Relaxed structures from a DFT study of interstitial H in amorphous In-Ga-Zn oxide (In:Ga:Zn = 2:3:1)

They can include metastable forms and reference structures, such as a clean host or a free molecule. Learned potentials proposed many of the starting structures, and made any amorphous part.

A periodic cell (Ga36HIn24O102Zn12, charge +1), relaxed in HSE06:
175
Lattice="12.9229 0 0 0 12.9229 0 0 0 12.9229" pbc="T T T"
O 7.389 8.419 0.09
O 3.564 2.386 0.208
Ga 2.833 4.08 0.307
Zn 6.295 4.479 0.414
O 1.016 4.503 0.589
O 1.794 7.808 0.559
O 8.606 2.721 0.716
Zn 1.232 11.378 0.666
Ga 9.51 4.302 0.799
O 8.067 5.543 0.81
Zn 10.437 11.594 0.913
O 6.322 1.141 1.027
Ga 12.165 8.838 0.985
O 5.699 10.998 1.098
Ga 2.919 9.15 1.182
O 10.482 9.624 1.196
O 3.801 12.704 1.167
O 1.147 0.283 1.336
O 11.696 2.214 1.254
O 4.526 8.406 1.26
Ga 7.063 12.309 1.268
Ga 2.725 1.195 1.459
H 0.613 4.249 1.484
Zn 4.766 6.589 1.502
O 8.853 12.806 1.606
O 3.455 5.187 1.669
In 6.396 9.144 1.799
Ga 7.277 2.405 1.927
In 1.212 6.374 1.942
O 12.206 7.218 1.875
O 0.165 10.197 1.878
Ga 12.528 0.808 2.071
O 6.019 3.75 2.123
O 2.563 2.61 2.645
O 9.961 4.473 2.614
O 8.127 9.996 2.624
O 2.894 10.308 2.626
O 11.373 12.368 2.594
Zn 7.903 6.131 2.726
O 6.322 7.205 2.736
O 0.011 4.567 2.825
Ga 9.671 9.104 2.815
Zn 11.42 3.114 2.916
In 4.508 11.611 2.893
In 4.169 3.83 3.244
O 6.523 12.427 3.168
In 11.173 6.116 3.287
O 9.423 7.297 3.313
In 9.573 0.316 3.497
O 0.185 1.806 3.586
O 7.936 1.981 3.6
O 2.049 7.255 3.595
Ga 12.379 10.74 3.557
Ga 1.137 3.422 3.796
O 5.687 9.895 3.882
O 10.841 9.811 4.086
Zn 2.42 9.325 4.165
Zn 7.376 10.884 4.187
O 4.223 0.349 4.256
O 10.538 1.992 4.392
O 4.752 5.827 4.448
In 6.193 1.07 4.505
O 2.512 4.423 4.522
O 7.576 5.196 4.575
In 5.531 7.944 4.571
In 8.994 3.468 4.695
O 5.429 3.038 4.755
Ga 2.985 6.284 4.842
O 0.593 9.644 4.817
O 12.717 12.107 4.802
O 12.333 6.332 4.937
O 8.711 12.102 4.974
O 10.132 5.129 5.297
Ga 5.959 4.685 5.38
O 3.645 8.263 5.392
In 12.475 1.24 5.476
O 0.107 3.498 5.576
In 8.67 6.694 5.662
O 8.672 8.751 5.691
In 0.47 7.76 5.88
O 2.794 10.852 5.859
In 3.375 0.799 6.009
Ga 1.05 11.385 5.955
Ga 11.822 4.934 6.148
In 10.499 9.625 6.176
O 6.524 7.551 6.373
O 1.401 0.432 6.459
O 6.64 0.521 6.453
O 2.118 6.214 6.455
O 8.108 3.207 6.624
O 3.272 2.737 6.805
In 1.695 4.134 6.845
Ga 8.427 12.207 6.798
Ga 3.309 9.374 6.892
O 7.048 10.847 7.005
O 5.532 4.992 7.111
O 11.93 8.528 7.139
Ga 7.494 9.015 7.288
O 10.001 11.281 7.312
O 11.714 1.085 7.393
O 10.913 3.799 7.458
O 12.818 5.712 7.497
O 1.678 8.599 7.488
O 0.036 11.05 7.494
Ga 7.257 1.828 7.612
O 8.704 6.015 7.668
Ga 5.52 11.704 7.748
Ga 9.163 4.241 7.772
O 4.061 12.896 7.773
O 8.692 0.724 8.029
Ga 5.661 6.628 7.954
O 4.589 10.097 8.014
O 4.031 7.508 8.201
Ga 2.319 6.783 8.303
O 9.077 8.976 8.279
Ga 12.127 12.461 8.294
Zn 1.885 1.122 8.361
O 0.838 2.781 8.364
In 4.377 3.608 8.39
Ga 11.942 2.679 8.494
Ga 0.118 9.425 8.457
O 2.607 4.856 8.718
O 6.222 2.689 8.822
O 6.651 7.967 8.9
Ga 9.852 10.576 9.109
O 6.088 12.66 9.224
Ga 12.436 6.02 9.251
In 8.841 7.229 9.438
O 0.669 12.907 9.441
O 8.943 3.761 9.526
Ga 9.662 0.818 9.617
O 3.333 2.03 9.583
O 11.485 9.708 9.581
O 10.831 12.294 9.602
Ga 4.358 0.439 9.729
O 5.316 5.32 9.668
O 1.022 7.043 9.682
In 4.842 8.916 9.736
O 10.935 6.825 9.916
O 1.369 9.793 9.872
O 11.067 1.999 10.006
O 12.414 4.352 10.013
O 8.32 11.14 9.98
In 1.6 3.567 10.235
In 7.018 4.081 10.236
Ga 1.564 11.523 10.444
O 3.313 12.019 10.518
Zn 10.531 4.012 10.623
Ga 7.2 12.581 10.725
O 8.393 1.083 10.897
O 7.915 5.957 10.861
O 3.614 7.653 10.918
Ga 11.119 8.437 10.871
Ga 4.308 5.958 11.105
O 9.303 8.573 11.093
O 5.672 10.153 11.119
In 12.373 0.569 11.303
In 1.612 8.328 11.393
O 5.342 0.383 11.465
O 2.973 4.73 11.528
O 0.641 2.302 11.612
In 7.756 9.901 11.604
O 6.082 3.287 11.889
O 0.49 11.815 11.87
O 12.455 8.512 12.106
In 4.411 11.44 12.316
Ga 7.413 6.75 12.399
O 7.626 11.832 12.421
O 10.817 0.035 12.531
O 10.775 4.394 12.465
Ga 5.256 1.799 12.58
O 5.561 6.112 12.557
O 2.648 10.237 12.632
Zn 12.388 3.334 12.718
Zn 9.212 1.037 12.76

A periodic cell (Ga36HIn24O102Zn12, charge -1), relaxed in r2SCAN:
175
Lattice="12.9229 0 0 0 12.9229 0 0 0 12.9229" pbc="T T T"
Zn 12.506 3.488 0.03
O 3.528 2.265 0.088
O 7.288 8.409 0.095
Ga 2.803 3.978 0.169
O 1.276 9.499 0.227
O 2.39 7.261 0.41
O 1.126 4.54 0.547
Zn 5.919 4.594 0.542
O 8.67 2.705 0.667
Ga 9.457 4.353 0.756
O 7.996 5.561 0.777
Ga 12.356 8.96 0.948
Zn 1.145 11.356 0.913
O 6.323 1.133 1.024
Zn 4.23 6.724 0.956
Zn 10.473 11.59 0.974
Ga 2.941 9.111 1.077
O 3.786 12.632 1.126
O 10.549 9.638 1.159
O 5.754 10.946 1.157
O 11.658 2.224 1.286
Ga 7.096 12.291 1.298
O 1.12 0.286 1.441
Ga 2.722 1.152 1.41
O 3.888 4.884 1.378
O 8.871 12.839 1.575
In 1.1 6.211 1.769
Ga 7.334 2.408 1.869
O 12.294 7.34 1.885
O 4.461 8.326 1.864
In 6.455 9.1 1.896
Ga 12.502 0.854 2.152
O 6.173 3.767 2.214
O 12.917 10.34 2.164
O 2.782 10.375 2.487
O 2.547 2.597 2.563
O 9.843 4.548 2.591
O 8.195 10.118 2.614
Zn 7.941 6.069 2.685
O 11.305 12.453 2.689
Ga 9.708 9.132 2.794
Zn 11.311 3.193 2.899
O 12.746 4.617 2.909
In 4.491 11.569 2.914
O 6.75 7.452 3.116
In 4.183 3.774 3.166
O 6.544 12.459 3.172
In 11.215 6.177 3.259
O 9.485 7.33 3.289
O 1.933 7.196 3.448
In 9.519 0.377 3.515
O 0.214 1.792 3.649
O 7.932 1.966 3.59
Ga 1.08 3.442 3.674
Ga 12.205 10.852 3.74
Zn 2.173 9.215 3.867
O 5.664 10.037 4.003
O 4.17 0.369 4.192
O 10.751 9.815 4.206
Zn 7.396 10.92 4.226
O 10.53 2.063 4.41
O 2.472 4.431 4.394
O 4.698 5.877 4.361
In 6.145 1.091 4.495
In 5.402 8.02 4.542
O 7.527 5.138 4.555
In 8.936 3.481 4.709
Ga 2.908 6.277 4.7
O 5.36 3.04 4.756
O 0.602 9.716 4.941
O 12.198 6.494 5.022
O 8.668 12.196 5.036
O 12.51 12.153 5.018
O 3.475 8.419 5.246
Ga 5.877 4.72 5.301
O 10.076 5.142 5.298
In 8.558 6.721 5.541
In 12.411 1.351 5.553
O 0.065 3.557 5.567
O 8.626 8.774 5.703
O 2.783 11.154 5.895
In 3.307 0.628 6.001
In 0.514 7.786 5.952
Ga 0.97 11.424 6.025
Ga 11.773 4.976 6.122
O 6.466 7.562 6.346
In 10.493 9.473 6.302
O 2.138 6.26 6.374
O 1.305 0.487 6.517
O 6.393 0.521 6.499
O 8.089 3.118 6.652
Ga 3.284 9.561 6.734
O 3.217 2.667 6.797
In 1.686 4.147 6.807
Ga 8.581 12.124 6.862
O 5.485 4.968 7.042
O 7.139 10.877 7.044
O 12.002 8.493 7.293
Ga 7.479 9.019 7.288
O 12.864 5.685 7.449
O 10.141 11.247 7.352
O 11.66 1.14 7.492
O 10.887 3.847 7.475
O 1.771 8.689 7.514
Ga 7.202 1.756 7.637
O 8.569 5.985 7.608
O 0.103 11.056 7.644
Ga 5.575 11.82 7.658
Ga 9.112 4.229 7.77
O 4.66 10.145 7.84
Ga 5.704 6.598 7.904
O 3.988 12.892 7.862
O 8.671 0.671 8.042
O 4.096 7.503 8.131
In 4.376 3.582 8.339
Ga 2.375 6.835 8.253
O 9.131 8.978 8.255
Zn 1.931 1.17 8.358
O 0.84 2.803 8.369
Ga 12.18 12.515 8.35
Ga 11.936 2.772 8.565
Ga 0.177 9.409 8.586
O 2.623 4.906 8.653
O 6.215 2.664 8.864
O 6.68 7.988 8.871
Ga 12.407 6.025 9.17
Ga 9.934 10.568 9.168
O 6.127 12.688 9.201
In 8.775 7.191 9.377
O 0.714 0.043 9.514
O 8.957 3.742 9.542
Ga 9.71 0.836 9.619
O 3.344 2.04 9.614
O 5.369 5.319 9.575
O 0.973 7.093 9.58
In 4.803 8.97 9.611
O 10.864 12.296 9.638
Ga 4.365 0.428 9.744
O 11.498 9.657 9.718
O 10.854 6.736 9.821
O 12.391 4.36 9.96
O 1.394 9.796 9.998
O 8.376 11.121 9.992
O 11.085 2.024 10.079
In 1.598 3.596 10.221
In 7.022 4.048 10.288
Ga 1.585 11.554 10.495
O 3.372 11.953 10.571
Zn 10.534 4.041 10.68
Ga 7.246 12.569 10.699
O 3.56 7.665 10.77
O 8.433 1.074 10.907
O 7.917 5.921 10.851
Ga 4.286 5.975 10.935
Ga 11.047 8.283 10.894
O 5.724 10.159 11.001
O 9.228 8.458 11.101
O 5.397 0.397 11.442
In 12.466 0.659 11.414
O 3.055 4.667 11.389
In 1.51 8.167 11.444
In 7.755 9.867 11.599
O 0.664 2.413 11.697
O 6.051 3.362 11.979
O 0.697 11.963 12.008
O 12.34 8.102 12.123
In 4.572 11.455 12.326
O 5.501 6.217 12.404
Ga 7.382 6.742 12.368
O 7.572 11.806 12.41
O 10.813 4.451 12.507
O 10.883 -0.001 12.564
Ga 5.281 1.809 12.566
H 3.62 9.867 12.663
Zn 9.303 1.041 12.761

A periodic cell (Ga36HIn24O102Zn12, charge -1), relaxed in HSE06:
175
Lattice="12.9229 0 0 0 12.9229 0 0 0 12.9229" pbc="T T T"
O 3.541 2.268 0.097
Zn 12.515 3.508 0.051
O 7.274 8.397 0.089
Ga 2.811 3.975 0.17
O 1.272 9.51 0.216
O 2.366 7.275 0.394
Zn 5.923 4.58 0.538
O 1.146 4.541 0.574
O 8.686 2.709 0.705
Ga 9.456 4.361 0.774
O 7.99 5.559 0.785
Zn 4.208 6.727 0.918
Ga 12.365 8.971 0.938
Zn 1.15 11.374 0.911
O 6.347 1.128 1.004
Zn 10.499 11.621 0.968
Ga 2.931 9.128 1.066
O 10.569 9.664 1.142
O 3.793 12.634 1.135
O 5.751 10.951 1.155
O 11.692 2.24 1.313
Ga 7.101 12.288 1.294
Ga 2.738 1.156 1.416
O 3.892 4.886 1.375
O 1.132 0.304 1.458
O 8.877 12.839 1.579
In 1.115 6.223 1.766
O 4.46 8.344 1.787
Ga 7.335 2.395 1.88
O 12.317 7.347 1.869
In 6.438 9.095 1.878
Ga 12.523 0.871 2.179
O 6.15 3.73 2.202
O 12.919 10.355 2.155
O 2.793 10.362 2.5
O 2.575 2.592 2.578
O 9.87 4.574 2.596
O 8.184 10.098 2.574
Zn 7.971 6.123 2.692
O 11.313 12.479 2.693
Ga 9.714 9.146 2.755
Zn 11.324 3.214 2.915
O 12.766 4.627 2.92
In 4.499 11.564 2.903
O 6.709 7.448 3.093
In 4.193 3.784 3.165
In 11.233 6.202 3.239
O 9.513 7.35 3.231
O 6.538 12.476 3.161
O 1.972 7.185 3.426
In 9.523 0.385 3.514
O 7.939 1.973 3.601
O 0.239 1.806 3.675
Ga 1.103 3.452 3.663
Ga 12.208 10.858 3.727
Zn 2.177 9.199 3.881
O 5.663 10.026 3.978
O 4.203 0.325 4.24
O 10.743 9.836 4.178
Zn 7.396 10.923 4.171
O 10.534 2.066 4.405
O 2.487 4.426 4.402
O 4.698 5.877 4.379
In 6.156 1.088 4.511
O 7.537 5.146 4.569
In 5.418 8.023 4.554
O 5.373 3.039 4.748
In 8.948 3.486 4.715
Ga 2.91 6.281 4.709
O 0.594 9.695 4.942
O 12.203 6.487 5
O 8.705 12.146 4.995
O 12.542 12.157 4.998
Ga 5.88 4.72 5.301
O 10.076 5.142 5.321
O 3.49 8.402 5.263
In 12.43 1.349 5.554
O 0.072 3.569 5.592
In 8.568 6.678 5.606
O 8.633 8.713 5.716
O 2.759 11.118 5.945
In 3.289 0.586 6.005
In 0.46 7.779 5.984
Ga 0.954 11.394 6.027
Ga 11.786 4.987 6.125
In 10.45 9.534 6.258
O 2.115 6.245 6.369
O 6.451 7.555 6.356
O 1.31 0.478 6.538
O 6.611 0.511 6.464
O 8.133 3.153 6.659
O 3.215 2.641 6.797
In 1.711 4.13 6.786
Ga 3.252 9.516 6.764
Ga 8.468 12.184 6.818
O 5.484 4.954 7.043
O 7.087 10.84 7.028
O 11.947 8.561 7.259
Ga 7.468 8.992 7.289
O 10.017 11.25 7.325
O 12.828 5.772 7.448
O 11.684 1.156 7.48
O 10.907 3.875 7.497
O 1.722 8.663 7.525
Ga 7.26 1.794 7.635
O 8.576 5.985 7.644
O 0.065 11.078 7.637
Ga 5.563 11.719 7.725
Ga 9.138 4.242 7.795
O 4.097 12.892 7.804
Ga 5.668 6.586 7.902
O 4.602 10.097 7.902
O 8.694 0.691 8.065
O 4.058 7.472 8.146
In 4.377 3.557 8.329
Ga 2.339 6.808 8.25
O 9.079 8.969 8.279
Zn 1.922 1.206 8.363
O 0.837 2.831 8.376
Ga 12.193 12.548 8.365
Ga 11.937 2.776 8.561
O 2.617 4.88 8.635
Ga 0.118 9.444 8.577
O 6.227 2.667 8.843
O 6.644 7.956 8.874
Ga 9.896 10.578 9.128
Ga 12.385 6.042 9.18
O 6.133 12.637 9.225
In 8.759 7.198 9.399
O 0.72 0.053 9.521
Ga 9.721 0.824 9.631
O 3.369 2.006 9.582
O 8.949 3.744 9.557
O 5.345 5.29 9.572
O 0.987 7.044 9.617
In 4.803 8.924 9.643
O 10.859 12.285 9.606
Ga 4.384 0.41 9.729
O 11.452 9.66 9.701
O 10.842 6.758 9.829
O 12.381 4.376 9.955
O 1.338 9.804 9.995
O 8.379 11.113 10.02
O 11.099 2.016 10.069
In 1.566 3.645 10.213
In 7.009 4.052 10.279
Ga 1.595 11.555 10.491
O 3.383 11.937 10.539
Zn 10.537 4.02 10.692
Ga 7.265 12.557 10.711
O 7.889 5.921 10.847
O 3.557 7.651 10.788
O 8.451 1.053 10.924
Ga 4.275 5.958 10.93
Ga 11.024 8.303 10.897
O 5.718 10.125 11.015
O 9.21 8.447 11.123
O 5.389 0.391 11.443
In 12.503 0.685 11.431
O 3.04 4.656 11.385
In 1.494 8.173 11.436
In 7.744 9.856 11.606
O 0.662 2.449 11.683
O 6.066 3.349 11.97
O 0.743 12.004 12.008
O 12.331 8.131 12.109
In 4.584 11.453 12.318
O 5.494 6.196 12.393
Ga 7.37 6.73 12.373
O 7.562 11.786 12.415
O 10.803 4.439 12.517
O 10.914 0.033 12.556
Ga 5.289 1.803 12.563
H 3.573 9.92 12.631
Zn 9.313 1.052 12.772

A periodic cell (Ga36HIn24O102Zn12, charge -1), relaxed in r2SCAN:
175
Lattice="12.9229 0 0 0 12.9229 0 0 0 12.9229" pbc="T T T"
Zn 12.55 3.457 0.078
O 7.465 8.427 0.121
O 3.596 2.316 0.299
Ga 2.827 4.015 0.333
Zn 6.258 4.483 0.464
O 1.113 4.611 0.489
O 1.787 7.71 0.514
Zn 1.304 11.358 0.666
O 8.604 2.668 0.798
Ga 9.502 4.259 0.837
O 8.087 5.533 0.817
Ga 12.136 8.848 1.011
Zn 10.41 11.573 0.975
O 3.7 12.577 0.988
O 6.272 1.134 1.091
Ga 2.921 9.023 1.107
O 5.72 10.969 1.093
O 4.58 8.391 1.185
O 10.437 9.617 1.237
O 11.612 2.19 1.276
Ga 7.024 12.316 1.305
O 1.097 0.259 1.354
Zn 4.8 6.583 1.515
Ga 2.732 1.096 1.617
O 3.608 5.131 1.632
O 8.803 12.793 1.68
In 1.097 6.202 1.826
In 6.435 9.124 1.817
O 12.147 7.223 1.87
O 0.136 10.222 1.876
Ga 7.264 2.363 2.021
Ga 12.479 0.796 2.089
O 6.11 3.789 2.193
O 2.817 10.183 2.536
O 2.499 2.716 2.561
O 11.33 12.355 2.646
O 9.853 4.453 2.678
Zn 7.905 6.062 2.742
O 6.349 7.192 2.747
O 8.115 10.035 2.696
In 4.403 11.515 2.788
Zn 11.37 3.11 2.95
O 12.758 4.6 2.909
Ga 9.65 9.112 2.882
In 4.172 3.837 3.228
O 6.299 12.444 3.239
In 11.156 6.096 3.313
O 9.395 7.297 3.37
O 2.973 0.097 3.536
O 2.028 7.168 3.458
H 2.096 12.602 3.538
In 9.545 0.312 3.574
O 0.168 1.828 3.575
Ga 12.393 10.737 3.578
O 7.863 1.903 3.717
Ga 1.096 3.473 3.712
O 5.635 9.88 3.868
Zn 2.31 9.15 4.028
O 10.858 9.812 4.124
Zn 7.278 10.923 4.232
O 10.529 1.991 4.448
O 2.485 4.42 4.524
O 4.725 5.879 4.456
O 7.575 5.218 4.604
In 5.51 7.937 4.588
In 6.026 1.062 4.694
In 8.954 3.454 4.731
O 12.835 12.14 4.744
O 5.42 3.135 4.76
Ga 2.93 6.281 4.791
O 0.617 9.64 4.84
O 12.278 6.402 4.988
O 8.706 12.019 4.999
O 10.134 5.107 5.333
O 3.578 8.284 5.336
Ga 5.941 4.756 5.387
In 12.546 1.294 5.507
O 0.117 3.525 5.599
In 8.7 6.713 5.659
O 8.663 8.78 5.702
In 3.538 0.749 5.826
O 2.873 10.942 5.858
In 0.46 7.76 5.966
Ga 1.13 11.455 5.963
Ga 11.84 4.949 6.167
In 10.483 9.662 6.218
O 1.512 0.481 6.391
O 2.132 6.23 6.448
O 6.53 7.549 6.389
O 6.839 0.506 6.562
O 8.148 3.237 6.7
In 1.757 4.126 6.833
Ga 3.317 9.42 6.836
Ga 8.431 12.247 6.836
O 3.284 2.69 6.884
O 7.049 10.846 7.023
O 5.554 4.996 7.132
O 11.935 8.591 7.198
Ga 7.504 9.03 7.308
O 10.02 11.342 7.339
O 11.788 1.141 7.433
O 10.97 3.825 7.506
O 12.825 5.798 7.499
O 1.714 8.636 7.5
O 0.088 11.117 7.493
Ga 7.365 1.849 7.72
O 8.737 6.041 7.692
O 4.072 0.021 7.822
Ga 9.225 4.27 7.825
Ga 5.525 11.733 7.764
Ga 5.705 6.618 7.997
O 4.598 10.107 7.993
O 8.815 0.767 8.115
Zn 2.074 1.187 8.244
O 4.072 7.514 8.18
Ga 2.362 6.792 8.314
O 9.118 9.026 8.284
O 0.918 2.798 8.401
In 4.422 3.615 8.424
Ga 12.245 12.545 8.353
Ga 0.157 9.488 8.467
Ga 12.022 2.74 8.568
O 2.646 4.898 8.732
O 6.278 2.692 8.898
O 6.698 7.991 8.915
Ga 9.911 10.639 9.13
O 6.159 12.669 9.233
Ga 12.465 6.04 9.265
O 0.804 0.078 9.439
In 8.883 7.263 9.448
O 9.027 3.77 9.585
O 11.529 9.755 9.604
O 10.934 12.321 9.647
Ga 4.421 0.469 9.74
Ga 9.751 0.838 9.699
O 3.412 2.075 9.663
O 5.397 5.356 9.672
O 1.047 7.076 9.688
In 4.844 8.92 9.718
O 10.975 6.856 9.944
O 1.411 9.841 9.859
O 12.442 4.356 9.996
O 8.389 11.192 10.023
O 11.154 2.017 10.087
In 1.67 3.556 10.297
In 7.086 4.093 10.293
Ga 1.619 11.582 10.42
O 3.389 12.003 10.492
Zn 10.615 3.98 10.729
Ga 7.246 12.633 10.76
O 7.987 5.976 10.88
O 3.639 7.637 10.907
Ga 11.155 8.477 10.881
O 8.461 1.12 10.967
Ga 4.356 5.951 11.12
O 9.34 8.604 11.104
O 5.716 10.131 11.113
In 12.444 0.635 11.416
In 1.63 8.357 11.389
O 5.415 0.397 11.466
O 3.146 4.619 11.518
In 7.796 9.926 11.627
O 0.672 2.364 11.725
O 6.125 3.284 11.934
O 0.561 11.841 11.87
O 12.466 8.575 12.13
In 4.427 11.401 12.273
Ga 7.46 6.753 12.421
O 5.624 6.128 12.547
O 7.644 11.857 12.458
Ga 5.252 1.799 12.598
O 10.823 4.389 12.561
O 2.644 10.139 12.563
O 10.84 12.915 12.588
Zn 9.262 1.033 12.841

A periodic cell (Ga36HIn24O102Zn12, charge -1), relaxed in HSE06:
175
Lattice="12.9229 0 0 0 12.9229 0 0 0 12.9229" pbc="T T T"
Zn 12.562 3.474 0.089
O 7.444 8.425 0.111
O 3.608 2.309 0.3
Ga 2.839 4.008 0.335
Zn 6.278 4.471 0.453
O 1.134 4.614 0.516
O 1.784 7.716 0.499
Zn 1.318 11.372 0.676
O 8.62 2.672 0.813
Ga 9.507 4.266 0.841
O 8.093 5.538 0.812
Ga 12.138 8.858 1.011
Zn 10.436 11.603 0.991
O 3.696 12.561 0.974
O 6.29 1.134 1.077
Ga 2.924 9.02 1.095
O 5.722 10.967 1.094
O 4.579 8.386 1.179
O 10.448 9.635 1.24
O 11.654 2.204 1.299
Ga 7.022 12.316 1.298
O 1.107 0.27 1.377
Zn 4.808 6.582 1.511
Ga 2.749 1.089 1.621
O 3.645 5.108 1.619
O 8.797 12.79 1.69
In 1.096 6.218 1.816
In 6.426 9.119 1.81
O 12.156 7.231 1.865
O 0.132 10.232 1.88
Ga 7.273 2.358 2.021
Ga 12.498 0.809 2.12
O 6.111 3.769 2.175
O 2.826 10.162 2.536
O 2.52 2.711 2.562
O 9.872 4.478 2.672
Zn 7.922 6.092 2.743
O 8.104 10.01 2.691
O 11.333 12.387 2.665
O 6.348 7.199 2.753
In 4.4 11.504 2.77
O 12.773 4.608 2.919
Ga 9.654 9.121 2.869
Zn 11.377 3.127 2.96
In 4.184 3.836 3.22
O 6.276 12.456 3.233
In 11.169 6.108 3.306
O 2.061 7.147 3.426
O 9.419 7.309 3.356
O 3.002 0.091 3.515
H 2.124 12.612 3.534
In 9.543 0.321 3.578
O 0.19 1.839 3.604
Ga 12.414 10.72 3.596
O 7.867 1.913 3.719
Ga 1.116 3.481 3.699
O 5.625 9.872 3.853
Zn 2.303 9.136 4.033
O 10.846 9.839 4.116
Zn 7.266 10.938 4.197
O 10.526 1.998 4.435
O 2.502 4.409 4.523
O 4.722 5.887 4.461
O 7.586 5.227 4.613
In 5.497 7.942 4.582
In 6.027 1.069 4.689
O 5.436 3.149 4.737
In 8.963 3.457 4.737
O 12.869 12.133 4.744
Ga 2.922 6.278 4.793
O 0.601 9.6 4.829
O 12.278 6.404 4.977
O 8.696 12.022 4.986
O 10.139 5.106 5.339
O 3.569 8.258 5.345
Ga 5.94 4.768 5.377
In 12.58 1.293 5.513
O 0.132 3.538 5.621
In 8.711 6.694 5.677
O 8.672 8.744 5.726
In 3.577 0.773 5.852
O 2.854 10.884 5.877
In 0.412 7.757 5.997
Ga 1.15 11.472 5.981
Ga 11.851 4.959 6.169
In 10.457 9.687 6.185
O 1.547 0.485 6.389
O 2.104 6.207 6.442
O 6.506 7.567 6.381
O 6.873 0.545 6.534
O 8.183 3.25 6.703
In 1.789 4.102 6.815
Ga 8.396 12.251 6.823
O 3.315 2.697 6.889
Ga 3.29 9.37 6.859
O 7.011 10.842 7.024
O 5.558 5 7.126
O 11.903 8.653 7.18
Ga 7.488 9.024 7.306
O 9.965 11.324 7.327
O 11.814 1.143 7.419
O 10.986 3.838 7.513
O 12.766 5.885 7.498
O 1.675 8.609 7.519
O 0.097 11.142 7.502
Ga 7.388 1.867 7.706
O 8.753 6.048 7.701
Ga 9.245 4.281 7.834
Ga 5.487 11.68 7.805
O 4.069 12.919 7.829
Ga 5.676 6.626 7.971
O 4.557 10.073 8.028
O 8.808 0.762 8.119
O 4.038 7.499 8.178
Zn 2.076 1.179 8.259
Ga 2.332 6.768 8.31
O 9.069 9.023 8.312
O 0.928 2.798 8.396
In 4.433 3.616 8.429
Ga 12.252 12.561 8.367
Ga 0.126 9.513 8.466
Ga 12.033 2.744 8.56
O 2.637 4.88 8.717
O 6.294 2.708 8.876
O 6.662 7.974 8.905
Ga 9.886 10.633 9.117
O 6.145 12.644 9.24
Ga 12.449 6.051 9.275
O 0.801 0.078 9.455
In 8.877 7.265 9.456
O 9.023 3.787 9.589
O 11.499 9.749 9.602
O 10.921 12.31 9.618
Ga 4.419 0.459 9.746
Ga 9.753 0.827 9.694
O 3.424 2.068 9.652
O 5.376 5.336 9.67
O 1.054 7.042 9.716
In 4.844 8.889 9.734
O 1.371 9.843 9.873
O 12.442 4.357 9.972
O 10.965 6.864 9.962
O 8.386 11.187 10.038
O 11.161 2.004 10.067
In 1.669 3.562 10.282
In 7.08 4.101 10.28
Ga 1.614 11.579 10.435
O 3.382 12.002 10.5
Zn 10.624 3.966 10.725
Ga 7.247 12.625 10.756
O 7.96 5.988 10.867
O 3.636 7.623 10.908
Ga 11.136 8.485 10.893
O 8.468 1.099 10.963
Ga 4.349 5.936 11.12
O 9.322 8.6 11.117
O 5.705 10.116 11.113
In 12.457 0.656 11.435
In 1.621 8.35 11.382
O 5.413 0.395 11.464
O 3.134 4.609 11.514
In 7.783 9.924 11.628
O 0.666 2.388 11.708
O 6.146 3.273 11.922
O 0.572 11.872 11.884
O 12.456 8.583 12.131
In 4.428 11.394 12.267
Ga 7.451 6.751 12.418
O 5.624 6.113 12.541
O 7.632 11.848 12.456
O 10.853 0.018 12.586
Ga 5.263 1.798 12.592
O 10.821 4.376 12.559
O 2.647 10.138 12.559
Zn 9.253 1.031 12.836
